Relaxed structures from a DFT study of the ligand transfer F* + SiCl4 → Cl* + SiFCl3, which hands Cl to a top Sn atom (originally bonded to 5 O and 1 F) on fluorinated rutile SnO2(110), with 9.3 F per nm²

They can include metastable forms and reference structures, such as a clean host or a free molecule. Learned potentials proposed many of the starting structures, and made any amorphous part.

A slab (F24O84Sn48), relaxed in r2SCAN+rVV10 with the first 78 atoms held:
156
Lattice="11.7086 0 0 4.0184 10.9974 0 0 0 32.5" pbc="T T F"
F 2.622 1.834 6.001
F 5.241 3.667 6.001
F 7.865 5.499 6.001
F 10.487 7.33 6.001
F 13.108 9.16 6.001
F 4.019 10.996 6
F 7.162 0.92 6.77
F 9.783 2.751 6.77
F 12.404 4.586 6.769
F 3.317 6.419 6.77
F 5.939 8.251 6.77
F 8.559 10.085 6.769
Sn 11.705 0.003 7.896
Sn 2.618 1.837 7.897
Sn 5.239 3.67 7.898
Sn 7.86 5.502 7.898
Sn 10.481 7.336 7.897
Sn 13.102 9.168 7.897
O 9.626 0.187 8.003
O 4.697 1.655 8.011
O 12.247 2.02 8.004
O 7.318 3.487 8.01
O 3.159 3.853 8.006
O 9.939 5.321 8.011
O 5.781 5.686 8.006
O 12.56 7.154 8.012
O 8.402 7.519 8.005
O 3.473 8.987 8.01
O 11.023 9.352 8.005
O 6.094 10.82 8.011
Sn 5.851 0.004 8.1
Sn 8.472 1.837 8.101
Sn 11.093 3.67 8.098
Sn 13.714 5.503 8.1
Sn 4.627 7.336 8.1
Sn 7.248 9.169 8.099
O 7.161 0.921 9.353
O 9.782 2.755 9.352
O 12.402 4.587 9.352
O 3.316 6.42 9.352
O 5.937 8.254 9.352
O 8.558 10.087 9.352
O 11.704 0.006 9.982
O 2.617 1.838 9.983
O 5.239 3.671 9.983
O 7.86 5.503 9.983
O 10.481 7.336 9.983
O 13.102 9.17 9.983
Sn 1.308 0.92 11.277
Sn 3.929 2.753 11.277
Sn 6.55 4.586 11.278
Sn 9.171 6.419 11.278
Sn 11.792 8.252 11.277
Sn 14.413 10.085 11.277
O 9.217 0.772 11.363
Sn 7.162 0.921 11.416
O 5.106 1.071 11.364
O 11.839 2.604 11.364
Sn 9.783 2.753 11.415
O 7.727 2.903 11.363
O 2.751 4.437 11.364
Sn 12.404 4.586 11.414
O 10.348 4.736 11.364
O 5.373 6.27 11.362
Sn 3.317 6.42 11.415
O 12.969 6.569 11.362
O 7.994 8.103 11.363
Sn 5.938 8.252 11.415
O 3.882 8.402 11.363
O 10.614 9.936 11.362
Sn 8.559 10.085 11.415
O 6.503 10.235 11.362
O 11.706 0.004 12.594
O 2.618 1.837 12.595
O 5.239 3.671 12.595
O 7.86 5.504 12.595
O 10.482 7.336 12.595
O 13.102 9.169 12.594
O 7.162 0.921 13.454
O 9.783 2.754 13.453
O 12.404 4.587 13.453
O 3.317 6.42 13.453
O 5.938 8.252 13.454
O 8.559 10.085 13.453
Sn 11.705 0.004 14.632
Sn 2.618 1.837 14.632
Sn 5.239 3.67 14.633
Sn 7.86 5.503 14.633
Sn 10.482 7.336 14.632
Sn 13.103 9.168 14.632
O 9.65 0.154 14.684
O 4.674 1.688 14.685
O 12.271 1.987 14.684
O 7.295 3.521 14.684
O 3.183 3.819 14.685
O 9.916 5.354 14.685
O 5.804 5.652 14.685
O 12.537 7.186 14.684
O 8.426 7.485 14.685
O 3.45 9.02 14.684
O 11.047 9.318 14.685
O 6.071 10.852 14.684
Sn 5.851 0.004 14.772
Sn 8.472 1.837 14.771
Sn 11.093 3.67 14.771
Sn 13.715 5.503 14.771
Sn 4.627 7.336 14.771
Sn 7.248 9.169 14.771
O 7.162 0.921 16.065
O 9.783 2.754 16.065
O 12.404 4.586 16.065
O 3.316 6.419 16.065
O 5.938 8.253 16.065
O 8.559 10.085 16.065
O 11.705 0.004 16.695
O 2.618 1.837 16.695
O 5.239 3.67 16.695
O 7.86 5.503 16.695
O 10.482 7.336 16.695
O 13.103 9.169 16.695
Sn 1.307 0.921 17.947
Sn 3.929 2.754 17.947
Sn 6.55 4.587 17.948
Sn 9.171 6.42 17.947
Sn 11.792 8.252 17.948
Sn 14.413 10.085 17.947
O 9.241 0.738 18.041
O 5.083 1.103 18.041
O 11.862 2.571 18.042
O 7.704 2.936 18.041
O 2.775 4.404 18.042
O 10.325 4.769 18.041
O 5.396 6.237 18.042
O 12.946 6.602 18.041
O 8.017 8.07 18.042
O 3.859 8.435 18.041
O 10.638 9.903 18.041
O 6.48 10.268 18.041
Sn 7.162 0.921 18.151
Sn 9.783 2.754 18.151
Sn 12.404 4.587 18.151
Sn 3.317 6.42 18.151
Sn 5.938 8.252 18.151
Sn 8.559 10.085 18.151
F 11.706 0.004 19.277
F 2.619 1.837 19.277
F 5.24 3.67 19.277
F 7.861 5.503 19.277
F 10.482 7.336 19.277
F 13.103 9.169 19.277
F 7.16 0.92 20.048
F 9.782 2.753 20.048
F 12.403 4.587 20.048
F 3.316 6.42 20.048
F 5.937 8.253 20.048
F 8.559 10.086 20.048

A slab (Cl4F24O84SiSn48), relaxed in r2SCAN+rVV10 with the first 78 atoms held:
161
Lattice="11.7086 0 0 4.0184 10.9974 0 0 0 32.5" pbc="T T F"
F 2.622 1.834 6.001
F 5.241 3.667 6.001
F 7.865 5.499 6.001
F 10.487 7.33 6.001
F 13.108 9.16 6.001
F 4.019 10.996 6
F 7.162 0.92 6.77
F 9.783 2.751 6.77
F 12.404 4.586 6.769
F 3.317 6.419 6.77
F 5.939 8.251 6.77
F 8.559 10.085 6.769
Sn 11.705 0.003 7.896
Sn 2.618 1.837 7.897
Sn 5.239 3.67 7.898
Sn 7.86 5.502 7.898
Sn 10.481 7.336 7.897
Sn 13.102 9.168 7.897
O 9.626 0.187 8.003
O 4.697 1.655 8.011
O 12.247 2.02 8.004
O 7.318 3.487 8.01
O 3.159 3.853 8.006
O 9.939 5.321 8.011
O 5.781 5.686 8.006
O 12.56 7.154 8.012
O 8.402 7.519 8.005
O 3.473 8.987 8.01
O 11.023 9.352 8.005
O 6.094 10.82 8.011
Sn 5.851 0.004 8.1
Sn 8.472 1.837 8.101
Sn 11.093 3.67 8.098
Sn 13.714 5.503 8.1
Sn 4.627 7.336 8.1
Sn 7.248 9.169 8.099
O 7.161 0.921 9.353
O 9.782 2.755 9.352
O 12.402 4.587 9.352
O 3.316 6.42 9.352
O 5.937 8.254 9.352
O 8.558 10.087 9.352
O 11.704 0.006 9.982
O 2.617 1.838 9.983
O 5.239 3.671 9.983
O 7.86 5.503 9.983
O 10.481 7.336 9.983
O 13.102 9.17 9.983
Sn 1.308 0.92 11.277
Sn 3.929 2.753 11.277
Sn 6.55 4.586 11.278
Sn 9.171 6.419 11.278
Sn 11.792 8.252 11.277
Sn 14.413 10.085 11.277
O 9.217 0.772 11.363
Sn 7.162 0.921 11.416
O 5.106 1.071 11.364
O 11.839 2.604 11.364
Sn 9.783 2.753 11.415
O 7.727 2.903 11.363
O 2.751 4.437 11.364
Sn 12.404 4.586 11.414
O 10.348 4.736 11.364
O 5.373 6.27 11.362
Sn 3.317 6.42 11.415
O 12.969 6.569 11.362
O 7.994 8.103 11.363
Sn 5.938 8.252 11.415
O 3.882 8.402 11.363
O 10.614 9.936 11.362
Sn 8.559 10.085 11.415
O 6.503 10.235 11.362
O 11.706 0.004 12.594
O 2.618 1.837 12.595
O 5.239 3.671 12.595
O 7.86 5.504 12.595
O 10.482 7.336 12.595
O 13.102 9.169 12.594
O 7.161 0.922 13.454
O 9.782 2.755 13.454
O 12.403 4.587 13.453
O 3.317 6.42 13.454
O 5.938 8.253 13.454
O 8.558 10.086 13.453
Sn 11.704 0.004 14.632
Sn 2.618 1.838 14.631
Sn 5.239 3.671 14.633
Sn 7.86 5.504 14.632
Sn 10.482 7.337 14.633
Sn 13.102 9.17 14.634
O 9.649 0.154 14.681
O 4.674 1.688 14.685
O 12.27 1.987 14.684
O 7.295 3.521 14.685
O 3.183 3.82 14.683
O 9.916 5.354 14.687
O 5.804 5.653 14.683
O 12.537 7.187 14.685
O 8.426 7.486 14.685
O 3.449 9.02 14.685
O 11.046 9.319 14.682
O 6.071 10.853 14.687
Sn 5.851 0.005 14.77
Sn 8.472 1.838 14.771
Sn 11.093 3.67 14.771
Sn 13.714 5.504 14.771
Sn 4.627 7.337 14.771
Sn 7.248 9.169 14.772
O 7.164 0.918 16.065
O 9.783 2.751 16.065
O 12.405 4.585 16.065
O 3.317 6.419 16.066
O 5.939 8.251 16.065
O 8.562 10.084 16.065
O 11.699 0.007 16.695
O 2.618 1.841 16.693
O 5.238 3.672 16.695
O 7.857 5.504 16.693
O 10.481 7.343 16.695
O 13.099 9.175 16.697
Sn 1.308 0.923 17.941
Sn 3.928 2.756 17.948
Sn 6.548 4.588 17.948
Sn 9.169 6.42 17.942
O 5.082 1.105 18.038
O 11.86 2.572 18.044
O 7.703 2.937 18.037
O 2.774 4.406 18.044
O 10.325 4.77 18.032
O 5.395 6.238 18.044
O 12.945 6.601 18.039
O 8.017 8.072 18.044
Sn 11.791 8.253 17.954
O 3.86 8.436 18.04
Sn 14.413 10.087 17.954
O 6.479 10.268 18.032
O 9.239 0.74 18.056
Sn 7.16 0.923 18.15
O 10.637 9.905 18.056
Sn 9.782 2.757 18.151
Sn 12.403 4.587 18.151
Sn 3.315 6.422 18.152
Sn 5.938 8.254 18.151
Sn 8.557 10.088 18.151
F 0.011 0.006 19.274
F 2.618 1.836 19.275
F 5.239 3.67 19.278
F 7.862 5.503 19.275
F 10.476 7.324 19.275
F 13.115 9.151 19.27
F 9.773 2.784 20.049
F 12.4 4.588 20.048
F 3.316 6.422 20.05
F 5.939 8.257 20.049
F 8.534 10.104 20.049
F 7.142 0.95 20.05
Cl 11.135 9.084 21.794
Cl 13.862 10.982 21.789
Si 12.223 10.432 22.85
Cl 7.079 1.052 23.267
Cl 12.831 9.563 24.57

A slab (Cl4F24O84SiSn48), relaxed in r2SCAN+rVV10 with the first 78 atoms held:
161
Lattice="11.7086 0 0 4.0184 10.9974 0 0 0 32.5" pbc="T T F"
F 2.622 1.834 6.001
F 5.241 3.667 6.001
F 7.865 5.499 6.001
F 10.487 7.33 6.001
F 13.108 9.16 6.001
F 4.019 10.996 6
F 7.162 0.92 6.77
F 9.783 2.751 6.77
F 12.404 4.586 6.769
F 3.317 6.419 6.77
F 5.939 8.251 6.77
F 8.559 10.085 6.769
Sn 11.705 0.003 7.896
Sn 2.618 1.837 7.897
Sn 5.239 3.67 7.898
Sn 7.86 5.502 7.898
Sn 10.481 7.336 7.897
Sn 13.102 9.168 7.897
O 9.626 0.187 8.003
O 4.697 1.655 8.011
O 12.247 2.02 8.004
O 7.318 3.487 8.01
O 3.159 3.853 8.006
O 9.939 5.321 8.011
O 5.781 5.686 8.006
O 12.56 7.154 8.012
O 8.402 7.519 8.005
O 3.473 8.987 8.01
O 11.023 9.352 8.005
O 6.094 10.82 8.011
Sn 5.851 0.004 8.1
Sn 8.472 1.837 8.101
Sn 11.093 3.67 8.098
Sn 13.714 5.503 8.1
Sn 4.627 7.336 8.1
Sn 7.248 9.169 8.099
O 7.161 0.921 9.353
O 9.782 2.755 9.352
O 12.402 4.587 9.352
O 3.316 6.42 9.352
O 5.937 8.254 9.352
O 8.558 10.087 9.352
O 11.704 0.006 9.982
O 2.617 1.838 9.983
O 5.239 3.671 9.983
O 7.86 5.503 9.983
O 10.481 7.336 9.983
O 13.102 9.17 9.983
Sn 1.308 0.92 11.277
Sn 3.929 2.753 11.277
Sn 6.55 4.586 11.278
Sn 9.171 6.419 11.278
Sn 11.792 8.252 11.277
Sn 14.413 10.085 11.277
O 9.217 0.772 11.363
Sn 7.162 0.921 11.416
O 5.106 1.071 11.364
O 11.839 2.604 11.364
Sn 9.783 2.753 11.415
O 7.727 2.903 11.363
O 2.751 4.437 11.364
Sn 12.404 4.586 11.414
O 10.348 4.736 11.364
O 5.373 6.27 11.362
Sn 3.317 6.42 11.415
O 12.969 6.569 11.362
O 7.994 8.103 11.363
Sn 5.938 8.252 11.415
O 3.882 8.402 11.363
O 10.614 9.936 11.362
Sn 8.559 10.085 11.415
O 6.503 10.235 11.362
O 11.706 0.004 12.594
O 2.618 1.837 12.595
O 5.239 3.671 12.595
O 7.86 5.504 12.595
O 10.482 7.336 12.595
O 13.102 9.169 12.594
O 7.162 0.921 13.453
O 9.783 2.754 13.453
O 12.403 4.587 13.453
O 3.316 6.421 13.453
O 5.937 8.254 13.453
O 8.559 10.085 13.453
Sn 11.706 0.005 14.631
Sn 2.618 1.839 14.633
Sn 5.239 3.67 14.636
Sn 7.859 5.503 14.634
Sn 10.481 7.336 14.631
Sn 13.103 9.169 14.631
O 9.65 0.154 14.683
O 4.674 1.689 14.686
O 12.271 1.987 14.685
O 7.294 3.521 14.685
O 3.184 3.821 14.684
O 9.915 5.354 14.686
O 5.803 5.653 14.684
O 12.537 7.186 14.684
O 8.425 7.485 14.685
O 3.45 9.02 14.684
O 11.046 9.318 14.683
O 6.072 10.854 14.686
Sn 5.851 0.004 14.77
Sn 8.473 1.838 14.77
Sn 11.093 3.671 14.771
Sn 13.714 5.503 14.77
Sn 4.627 7.336 14.77
Sn 7.248 9.17 14.771
O 7.159 0.924 16.063
O 9.78 2.757 16.065
O 12.408 4.583 16.064
O 3.319 6.416 16.065
O 5.94 8.248 16.064
O 8.557 10.089 16.065
O 11.707 0.006 16.691
O 2.621 1.843 16.697
O 5.237 3.674 16.703
O 7.853 5.502 16.698
O 10.479 7.336 16.692
O 13.102 9.169 16.692
Sn 1.307 0.921 17.943
Sn 9.171 6.42 17.942
Sn 11.791 8.252 17.944
Sn 14.414 10.087 17.943
O 9.245 0.741 18.025
O 11.863 2.573 18.043
Sn 3.927 2.755 17.958
Sn 6.549 4.588 17.961
O 10.324 4.768 18.037
O 12.941 6.6 18.027
O 8.015 8.07 18.044
O 3.862 8.439 18.026
O 10.634 9.899 18.025
O 6.482 10.269 18.036
Sn 7.165 0.915 18.145
O 5.087 1.105 18.056
O 7.701 2.933 18.058
O 2.775 4.409 18.061
Sn 12.403 4.588 18.15
O 5.392 6.239 18.063
Sn 3.312 6.426 18.149
Sn 5.937 8.255 18.149
Sn 9.783 2.754 18.151
Sn 8.559 10.085 18.152
F 11.705 0.004 19.273
F 2.614 1.827 19.277
F 5.243 3.664 19.283
F 7.873 5.504 19.278
F 10.482 7.336 19.274
F 13.103 9.169 19.271
F 7.221 0.834 20.04
F 9.785 2.745 20.049
F 12.38 4.597 20.049
F 3.258 6.501 20.044
F 5.934 8.285 20.048
F 8.566 10.081 20.049
Cl 5.831 5.726 21.836
Cl 3.129 3.82 21.867
Cl 6.109 2.473 22.301
Si 4.968 4.095 22.674
Cl 4.789 4.385 24.663

A slab (ClF23O84Sn48), relaxed in r2SCAN+rVV10 with the first 78 atoms held:
156
Lattice="11.7086 0 0 4.0184 10.9974 0 0 0 32.5" pbc="T T F"
F 2.622 1.834 6.001
F 5.241 3.667 6.001
F 7.865 5.499 6.001
F 10.487 7.33 6.001
F 13.108 9.16 6.001
F 4.019 10.996 6
F 7.162 0.92 6.77
F 9.783 2.751 6.77
F 12.404 4.586 6.769
F 3.317 6.419 6.77
F 5.939 8.251 6.77
F 8.559 10.085 6.769
Sn 11.705 0.003 7.896
Sn 2.618 1.837 7.897
Sn 5.239 3.67 7.898
Sn 7.86 5.502 7.898
Sn 10.481 7.336 7.897
Sn 13.102 9.168 7.897
O 9.626 0.187 8.003
O 4.697 1.655 8.011
O 12.247 2.02 8.004
O 7.318 3.487 8.01
O 3.159 3.853 8.006
O 9.939 5.321 8.011
O 5.781 5.686 8.006
O 12.56 7.154 8.012
O 8.402 7.519 8.005
O 3.473 8.987 8.01
O 11.023 9.352 8.005
O 6.094 10.82 8.011
Sn 5.851 0.004 8.1
Sn 8.472 1.837 8.101
Sn 11.093 3.67 8.098
Sn 13.714 5.503 8.1
Sn 4.627 7.336 8.1
Sn 7.248 9.169 8.099
O 7.161 0.921 9.353
O 9.782 2.755 9.352
O 12.402 4.587 9.352
O 3.316 6.42 9.352
O 5.937 8.254 9.352
O 8.558 10.087 9.352
O 11.704 0.006 9.982
O 2.617 1.838 9.983
O 5.239 3.671 9.983
O 7.86 5.503 9.983
O 10.481 7.336 9.983
O 13.102 9.17 9.983
Sn 1.308 0.92 11.277
Sn 3.929 2.753 11.277
Sn 6.55 4.586 11.278
Sn 9.171 6.419 11.278
Sn 11.792 8.252 11.277
Sn 14.413 10.085 11.277
O 9.217 0.772 11.363
Sn 7.162 0.921 11.416
O 5.106 1.071 11.364
O 11.839 2.604 11.364
Sn 9.783 2.753 11.415
O 7.727 2.903 11.363
O 2.751 4.437 11.364
Sn 12.404 4.586 11.414
O 10.348 4.736 11.364
O 5.373 6.27 11.362
Sn 3.317 6.42 11.415
O 12.969 6.569 11.362
O 7.994 8.103 11.363
Sn 5.938 8.252 11.415
O 3.882 8.402 11.363
O 10.614 9.936 11.362
Sn 8.559 10.085 11.415
O 6.503 10.235 11.362
O 11.706 0.004 12.594
O 2.618 1.837 12.595
O 5.239 3.671 12.595
O 7.86 5.504 12.595
O 10.482 7.336 12.595
O 13.102 9.169 12.594
O 7.162 0.921 13.459
O 9.779 2.751 13.455
O 12.405 4.587 13.452
O 3.317 6.42 13.453
O 5.937 8.252 13.452
O 8.563 10.088 13.455
Sn 11.705 0.005 14.631
Sn 2.618 1.837 14.631
Sn 5.239 3.67 14.632
Sn 7.861 5.503 14.632
Sn 10.481 7.336 14.631
Sn 13.103 9.169 14.631
O 9.649 0.153 14.687
O 4.674 1.688 14.687
O 12.271 1.987 14.682
O 7.294 3.521 14.687
O 3.183 3.82 14.684
O 9.916 5.354 14.683
O 5.804 5.653 14.684
O 12.537 7.187 14.684
O 8.425 7.485 14.683
O 3.45 9.019 14.684
O 11.047 9.318 14.687
O 6.071 10.852 14.682
Sn 5.855 0.007 14.783
Sn 8.468 1.834 14.783
Sn 11.093 3.67 14.765
Sn 13.714 5.503 14.77
Sn 4.627 7.336 14.771
Sn 7.249 9.169 14.766
O 7.161 0.921 16.089
O 9.786 2.756 16.063
O 12.403 4.587 16.063
O 3.316 6.42 16.065
O 5.938 8.253 16.063
O 8.555 10.084 16.063
O 11.707 0.004 16.693
O 2.617 1.837 16.693
O 5.238 3.672 16.694
O 7.861 5.504 16.693
O 10.481 7.334 16.693
O 13.104 9.166 16.694
Sn 1.307 0.921 17.945
Sn 3.927 2.754 17.943
Sn 6.55 4.588 17.944
Sn 9.171 6.42 17.946
Sn 11.792 8.251 17.943
Sn 14.415 10.085 17.942
O 9.247 0.741 18.033
O 5.077 1.1 18.036
O 11.865 2.573 18.036
O 7.709 2.941 18.036
O 2.775 4.404 18.04
O 10.327 4.772 18.038
O 5.395 6.237 18.04
O 12.947 6.602 18.041
O 8.015 8.067 18.036
O 3.858 8.435 18.041
O 10.633 9.898 18.033
O 6.477 10.267 18.037
Sn 9.787 2.757 18.143
Sn 12.405 4.587 18.148
Sn 3.317 6.419 18.15
Sn 5.937 8.252 18.148
Sn 8.555 10.082 18.143
Sn 7.162 0.921 18.201
F 11.705 0.005 19.275
F 2.617 1.837 19.276
F 5.24 3.669 19.274
F 7.86 5.505 19.276
F 10.481 7.337 19.276
F 13.102 9.17 19.273
F 9.809 2.77 20.041
F 12.407 4.587 20.046
F 3.319 6.419 20.048
F 5.937 8.251 20.046
F 8.535 10.066 20.041
Cl 7.164 0.918 20.511
